Relaxed structures: R-3c LaCuO3(10-14) on Fm-3m ScS(100)

2 cells of LaCuO3(10-14) on 6 of ScS(100), with [20-2-1] along [011]; the film is strained by +0.9% and −4.2% in the plane and +1.5% along its normal. The learned potential PET-MAD placed the film on the substrate, for up to three pairs of terminations. DFT then relaxed up to 6 Å on each side of the interface, with the rest of the substrate held and the rest of the film rigid, and the same atoms of each slab alone.

The interface (20 Cu, 20 La, 60 O, 30 S and 30 Sc atoms), relaxed in r2SCAN+rVV10:
160
Lattice="7.3609 0 0 0 11.0414 0 0 0 40.32" pbc="T T F"
S 1.84 1.835 6.887
S 5.52 1.835 6.887
S 1.84 5.516 6.887
S 5.52 5.516 6.887
S 1.84 9.196 6.887
S 5.52 9.196 6.887
Sc 0 3.675 7.192
Sc 3.68 3.675 7.192
Sc 0 7.355 7.192
Sc 3.68 7.355 7.192
Sc 0 11.036 7.192
Sc 3.68 11.036 7.192
Sc 1.841 1.836 9.572
Sc 5.522 1.836 9.572
Sc 1.841 5.517 9.572
Sc 5.522 5.517 9.572
Sc 1.841 9.197 9.572
Sc 5.522 9.197 9.572
S 3.679 3.676 9.654
S 7.36 3.676 9.654
S 3.679 7.356 9.654
S 7.36 7.356 9.654
S 3.679 11.037 9.654
S 7.36 11.037 9.654
Sc 0 0 12.198
Sc 3.68 0 12.198
S 1.84 1.84 12.198
S 5.521 1.84 12.198
Sc 0 3.68 12.198
Sc 3.68 3.68 12.198
S 1.84 5.521 12.198
S 5.521 5.521 12.198
Sc 0 7.361 12.198
Sc 3.68 7.361 12.198
S 1.84 9.201 12.198
S 5.521 9.201 12.198
S 0.016 0.012 14.766
S 3.694 0.011 14.769
S 3.662 3.689 14.786
S 7.343 3.69 14.786
S 0.012 7.365 14.772
S 3.695 7.364 14.768
Sc 1.829 1.845 14.914
Sc 5.51 1.844 14.918
Sc 1.829 5.533 14.926
Sc 5.509 5.532 14.921
Sc 1.87 9.207 15.018
Sc 5.551 9.212 15.019
S 5.436 1.948 17.382
S 1.748 1.952 17.375
S 5.428 5.449 17.386
S 1.755 5.452 17.395
S 2.408 9.199 17.368
S 6.088 9.257 17.369
Sc 3.643 3.69 18.021
Sc 7.322 3.704 18.023
Sc 4.818 7.582 18.94
Sc 1.14 10.89 18.945
Sc 1.16 7.57 18.983
Sc 4.843 10.904 18.991
O 2.937 0.281 19.771
O 6.635 0.32 19.825
O 2.947 7.129 19.831
O 6.618 7.162 19.772
O 0.197 3.703 19.856
O 3.88 3.671 19.855
O 0.969 9.243 20
O 4.65 9.225 19.997
Cu 0.103 1.047 21.323
Cu 3.617 1.055 21.306
Cu 3.77 6.379 21.307
Cu 7.28 6.362 21.285
La 5.81 3.632 21.584
La 2.13 3.786 21.581
La 6.356 9.22 21.675
La 2.676 9.261 21.674
O 4.276 5.139 22.55
O 0.591 2.294 22.592
O 3.845 2.325 22.611
O 0.182 5.113 22.58
O 0.834 7.789 22.644
O 4.544 10.708 22.583
O 0.564 10.692 22.723
O 4.211 7.781 22.758
O 5.949 3.338 24.091
Cu 0.431 3.679 24.138
Cu 4.107 3.687 24.137
O 2.269 4.041 24.095
O 6.139 8.911 24.158
Cu 0.63 9.189 24.154
Cu 4.308 9.216 24.158
O 2.47 9.51 24.159
La 2.347 0.915 24.33
La 6.058 0.899 24.341
La 2.377 6.47 24.332
La 6.03 6.455 24.328
O 0.683 2.235 25.5
O 4.367 5.104 25.484
O 0.729 7.765 25.514
O 4.425 10.613 25.505
O 3.98 2.293 25.568
O 0.291 5.037 25.564
O 4.047 7.814 25.579
O 0.37 10.551 25.572
Cu 0.515 0.914 26.946
Cu 4.194 0.914 26.947
O 6.033 1.238 26.939
La 2.353 3.679 26.948
La 6.035 3.667 26.945
Cu 0.515 6.434 26.946
Cu 4.194 6.435 26.947
O 6.033 6.758 26.939
La 2.353 9.2 26.948
La 6.035 9.188 26.945
O 2.358 0.584 26.956
O 2.358 6.105 26.956
O 0.686 2.371 28.243
O 4.381 4.972 28.241
O 0.686 7.891 28.243
O 4.381 10.492 28.241
O 4 2.241 28.304
O 4 7.762 28.304
O 0.254 5.13 28.427
O 0.254 10.65 28.427
Cu 4.162 3.693 29.646
O 2.329 4.036 29.615
Cu 4.162 9.214 29.646
O 2.329 9.556 29.615
La 2.318 0.92 29.676
O 6.006 3.407 29.743
Cu 0.49 3.711 29.668
La 2.318 6.441 29.676
O 6.006 8.927 29.743
Cu 0.49 9.232 29.668
La 5.987 0.909 29.759
La 5.987 6.43 29.759
O 0.677 2.281 30.839
O 0.677 7.802 30.839
O 3.959 2.323 30.878
O 3.959 7.844 30.878
O 4.298 5.116 31.23
O 4.298 10.637 31.23
O 0.337 5.066 31.298
O 0.337 10.587 31.298
O 5.997 1.123 32.314
La 2.313 3.637 32.346
O 5.997 6.644 32.314
La 2.313 9.157 32.346
La 5.991 3.54 32.389
La 5.991 9.061 32.389
O 2.32 0.581 32.55
Cu 0.495 1.012 32.511
Cu 4.138 1.023 32.504
O 2.32 6.102 32.55
Cu 0.495 6.532 32.511
Cu 4.138 6.543 32.504
O 0.524 2.639 33.451
O 4.103 2.636 33.472
O 0.524 8.159 33.451
O 4.103 8.157 33.472

The strained slab of R-3c LaCuO3(10-14) alone (20 Cu, 20 La and 60 O atoms), relaxed in r2SCAN+rVV10:
100
Lattice="7.3609 0 0 0 11.0414 0 0 0 26.88" pbc="T T F"
O 0.606 2.672 6.889
O 4.162 2.677 6.902
O 0.606 8.193 6.889
O 4.162 8.198 6.902
Cu 0.559 1.097 7.847
Cu 4.206 1.092 7.845
Cu 0.558 6.618 7.848
Cu 4.207 6.613 7.845
O 2.381 0.689 7.895
O 2.381 6.21 7.895
La 6.067 3.613 7.987
La 2.384 3.709 8.036
La 6.067 9.135 7.986
La 2.384 9.229 8.036
O 6.062 1.214 8.066
O 6.062 6.737 8.067
O 4.35 5.156 9.049
O 0.414 5.177 9.083
O 0.415 10.698 9.084
O 4.35 10.677 9.05
O 0.751 2.401 9.506
O 4.01 2.378 9.535
O 0.752 7.921 9.506
O 4.01 7.899 9.535
La 6.07 0.974 10.611
O 6.056 3.461 10.598
La 6.07 6.495 10.611
O 6.055 8.982 10.596
La 2.382 0.977 10.71
Cu 0.539 3.758 10.727
Cu 4.213 3.769 10.722
La 2.382 6.497 10.711
Cu 0.539 9.279 10.727
Cu 4.213 9.29 10.722
O 2.374 4.093 10.795
O 2.374 9.614 10.797
O 0.284 5.093 12.044
O 4.461 5.168 11.964
O 0.283 10.614 12.044
O 4.461 10.689 11.964
O 0.702 2.317 12.109
O 0.701 7.838 12.109
O 4.034 2.386 12.171
O 4.034 7.906 12.171
O 2.363 0.649 13.448
Cu 0.521 0.979 13.438
Cu 4.2 0.979 13.438
O 6.039 1.303 13.43
La 2.358 3.744 13.439
La 6.04 3.732 13.436
O 2.363 6.17 13.448
Cu 0.521 6.5 13.438
Cu 4.2 6.5 13.438
O 6.039 6.823 13.43
La 2.358 9.265 13.439
La 6.04 9.253 13.436
O 0.692 2.436 14.734
O 4.387 5.037 14.732
O 0.692 7.956 14.734
O 4.387 10.558 14.732
O 4.005 2.306 14.795
O 4.005 7.827 14.795
O 0.26 5.195 14.919
O 0.26 10.716 14.919
Cu 4.168 3.758 16.137
O 2.335 4.101 16.106
Cu 4.168 9.279 16.137
O 2.335 9.622 16.106
La 2.323 0.985 16.168
La 5.993 0.974 16.25
O 6.012 3.472 16.234
Cu 0.495 3.776 16.16
La 2.323 6.506 16.168
La 5.993 6.495 16.25
O 6.012 8.992 16.234
Cu 0.495 9.297 16.16
O 0.683 2.346 17.33
O 0.683 7.867 17.33
O 3.965 2.388 17.369
O 3.965 7.909 17.369
O 4.304 5.181 17.721
O 4.304 10.702 17.721
O 0.343 5.131 17.789
O 0.343 10.652 17.789
O 6.003 1.188 18.805
La 2.319 3.702 18.837
O 6.003 6.709 18.805
La 2.319 9.222 18.837
La 5.997 3.605 18.881
La 5.997 9.126 18.881
O 2.325 0.646 19.041
Cu 0.501 1.077 19.002
Cu 4.144 1.088 18.995
O 2.325 6.167 19.041
Cu 0.501 6.598 19.002
Cu 4.144 6.608 18.995
O 0.53 2.704 19.942
O 0.53 8.225 19.942
O 4.109 2.701 19.963
O 4.109 8.222 19.963

The interface (20 Cu, 20 La, 60 O, 30 S and 30 Sc atoms), relaxed in r2SCAN+rVV10:
160
Lattice="7.3609 0 0 0 11.0414 0 0 0 40.32" pbc="T T F"
S 1.84 1.835 6.891
S 5.52 1.835 6.891
S 1.84 5.516 6.891
S 5.52 5.516 6.891
S 1.84 9.196 6.891
S 5.52 9.196 6.891
Sc 0 3.675 7.196
Sc 3.68 3.675 7.196
Sc 0 7.355 7.196
Sc 3.68 7.355 7.196
Sc 0 11.036 7.196
Sc 3.68 11.036 7.196
Sc 1.841 1.836 9.576
Sc 5.522 1.836 9.576
Sc 1.841 5.517 9.576
Sc 5.522 5.517 9.576
Sc 1.841 9.197 9.576
Sc 5.522 9.197 9.576
S 3.679 3.676 9.658
S 7.36 3.676 9.658
S 3.679 7.356 9.658
S 7.36 7.356 9.658
S 3.679 11.037 9.658
S 7.36 11.037 9.658
Sc 0 0 12.202
Sc 3.68 0 12.202
S 1.84 1.84 12.202
S 5.521 1.84 12.202
Sc 0 3.68 12.202
Sc 3.68 3.68 12.202
S 1.84 5.521 12.202
S 5.521 5.521 12.202
Sc 0 7.361 12.202
Sc 3.68 7.361 12.202
S 1.84 9.201 12.202
S 5.521 9.201 12.202
S 3.667 3.684 14.775
S 7.345 3.685 14.771
S 0.017 7.361 14.791
S 3.697 7.361 14.791
S 3.664 11.037 14.771
S 7.347 11.039 14.775
Sc 1.851 5.516 14.921
Sc 5.531 5.517 14.919
Sc 1.85 9.205 14.919
Sc 5.531 9.206 14.922
Sc 1.81 1.844 15.017
Sc 5.49 1.837 15.017
S 4.958 1.808 17.369
S 1.278 1.874 17.369
S 1.925 5.611 17.391
S 5.605 5.61 17.383
S 1.925 9.113 17.383
S 5.605 9.112 17.391
Sc 0.034 7.359 18.019
Sc 3.714 7.364 18.018
Sc 2.54 0.191 18.945
Sc 6.22 3.492 18.945
Sc 6.193 0.171 18.988
Sc 2.512 3.512 18.988
O 4.422 3.918 19.775
O 0.724 3.963 19.835
O 0.742 10.806 19.774
O 4.405 10.762 19.835
O 7.159 7.348 19.854
O 3.478 7.375 19.853
O 2.708 1.838 20
O 6.389 1.845 20.001
Cu 3.743 4.708 21.292
Cu 7.256 4.7 21.325
Cu 0.064 10.016 21.291
Cu 3.575 10.025 21.325
La 1.549 7.289 21.573
La 5.23 7.435 21.572
La 1.003 1.815 21.677
La 4.683 1.869 21.675
O 6.513 0.364 22.643
O 2.829 3.321 22.639
O 6.736 5.913 22.607
O 3.492 5.993 22.563
O 7.174 8.732 22.562
O 3.054 8.813 22.606
O 3.105 0.412 22.703
O 6.788 3.273 22.703
O 1.393 7.012 24.087
Cu 3.236 7.355 24.129
Cu 6.916 7.371 24.129
O 5.073 7.714 24.08
O 1.199 1.539 24.162
Cu 3.037 1.843 24.154
Cu 6.717 1.842 24.154
O 4.878 2.146 24.155
La 1.334 4.581 24.339
La 5.042 4.601 24.318
La 1.362 10.125 24.318
La 5.016 10.144 24.34
O 3.297 0.406 25.5
O 6.971 3.28 25.497
O 3.366 5.924 25.487
O 7.04 8.803 25.484
O 6.589 0.497 25.588
O 2.916 3.191 25.585
O 6.647 6.009 25.569
O 2.974 8.72 25.568
La 1.292 1.836 26.936
La 4.971 1.848 26.939
O 4.976 4.274 26.948
Cu 3.134 4.604 26.938
Cu 6.813 4.604 26.938
O 1.291 4.928 26.93
La 1.292 7.357 26.936
La 4.971 7.369 26.939
O 4.976 9.795 26.948
Cu 3.134 10.125 26.938
Cu 6.813 10.125 26.938
O 1.291 10.448 26.93
O 3.304 0.54 28.234
O 7 3.141 28.232
O 3.304 6.061 28.234
O 7 8.662 28.232
O 6.583 0.394 28.443
O 2.898 3.292 28.438
O 6.583 5.914 28.443
O 2.898 8.813 28.438
O 1.249 1.527 29.709
Cu 6.773 1.835 29.673
Cu 3.091 1.851 29.673
O 4.93 2.159 29.699
La 1.262 4.603 29.726
La 4.943 4.601 29.725
O 1.249 7.048 29.709
Cu 3.091 7.372 29.673
Cu 6.773 7.356 29.673
O 4.93 7.68 29.699
La 1.262 10.124 29.726
La 4.943 10.122 29.725
O 3.252 0.416 30.828
O 6.932 3.272 30.829
O 3.252 5.937 30.828
O 6.932 8.792 30.829
O 2.881 3.22 31.347
O 2.881 8.741 31.347
O 6.56 0.469 31.351
O 6.56 5.989 31.351
La 1.188 1.798 32.391
La 4.867 1.885 32.392
O 4.859 4.334 32.439
O 1.178 4.875 32.438
La 1.188 7.319 32.391
La 4.867 7.406 32.392
O 4.859 9.855 32.439
O 1.178 10.396 32.438
Cu 6.711 4.472 32.517
Cu 3.03 4.734 32.517
Cu 6.711 9.993 32.517
Cu 3.03 10.255 32.517
O 3.122 0.83 33.467
O 6.803 2.855 33.466
O 3.122 6.35 33.467
O 6.803 8.375 33.466

The strained slab of R-3c LaCuO3(10-14) alone (20 Cu, 20 La and 60 O atoms), relaxed in r2SCAN+rVV10:
100
Lattice="7.3609 0 0 0 11.0414 0 0 0 26.88" pbc="T T F"
O 6.829 0.777 6.896
O 3.15 2.898 6.896
O 6.83 6.298 6.896
O 3.15 8.418 6.896
Cu 3.235 4.483 7.839
Cu 6.916 4.713 7.839
Cu 3.235 10.003 7.839
Cu 6.916 10.234 7.84
La 1.407 1.793 7.985
La 5.088 1.883 7.985
O 5.078 4.334 7.99
O 1.398 4.864 7.988
La 1.407 7.314 7.986
La 5.088 7.402 7.985
O 5.079 9.853 7.991
O 1.398 10.384 7.987
O 3.381 0.472 8.998
O 7.063 3.203 8.997
O 3.381 5.993 8.998
O 7.064 8.724 8.998
O 6.699 0.412 9.558
O 3.015 3.263 9.556
O 6.7 5.933 9.558
O 3.014 8.784 9.557
La 4.999 10.112 10.65
O 1.334 1.529 10.679
Cu 3.173 1.835 10.71
Cu 6.852 1.842 10.71
O 5.015 2.148 10.669
La 1.319 4.606 10.652
La 4.999 4.591 10.65
O 1.334 7.05 10.681
Cu 3.172 7.356 10.711
Cu 6.852 7.363 10.71
O 5.015 7.669 10.667
La 1.318 10.127 10.652
O 3.353 0.396 11.924
O 7.027 3.284 11.921
O 3.354 5.917 11.924
O 7.026 8.805 11.921
O 6.623 0.526 12.212
O 2.951 3.155 12.211
O 6.622 6.047 12.212
O 2.951 8.675 12.211
La 1.279 1.834 13.428
La 4.958 1.846 13.431
O 4.963 4.272 13.439
Cu 3.121 4.602 13.43
Cu 6.8 4.602 13.43
O 1.278 4.925 13.422
La 1.279 7.355 13.428
La 4.958 7.367 13.431
O 4.963 9.793 13.439
Cu 3.121 10.122 13.43
Cu 6.8 10.123 13.43
O 1.278 10.446 13.422
O 3.292 0.538 14.726
O 6.987 3.139 14.724
O 3.292 6.059 14.726
O 6.987 8.66 14.724
O 6.57 0.391 14.935
O 2.886 3.29 14.93
O 6.57 5.912 14.935
O 2.886 8.81 14.93
O 1.236 1.525 16.201
Cu 3.078 1.849 16.165
Cu 6.76 1.833 16.164
O 4.917 2.157 16.191
La 1.249 4.601 16.217
La 4.93 4.599 16.217
O 1.236 7.046 16.201
Cu 3.078 7.37 16.165
Cu 6.76 7.353 16.164
O 4.917 7.678 16.191
La 1.249 10.121 16.217
La 4.93 10.12 16.217
O 3.24 0.414 17.319
O 6.919 3.269 17.321
O 3.24 5.934 17.319
O 6.919 8.79 17.321
O 6.547 0.467 17.843
O 2.868 3.217 17.839
O 6.547 5.987 17.843
O 2.868 8.738 17.839
La 1.175 1.796 18.882
La 4.854 1.883 18.884
O 4.846 4.332 18.931
O 1.165 4.873 18.93
La 1.175 7.317 18.882
La 4.854 7.404 18.884
O 4.846 9.853 18.931
O 1.165 10.394 18.93
Cu 6.698 4.47 19.009
Cu 3.017 4.732 19.009
Cu 6.698 9.99 19.009
Cu 3.017 10.253 19.009
O 3.109 0.827 19.959
O 6.79 2.852 19.958
O 3.109 6.348 19.959
O 6.79 8.373 19.958
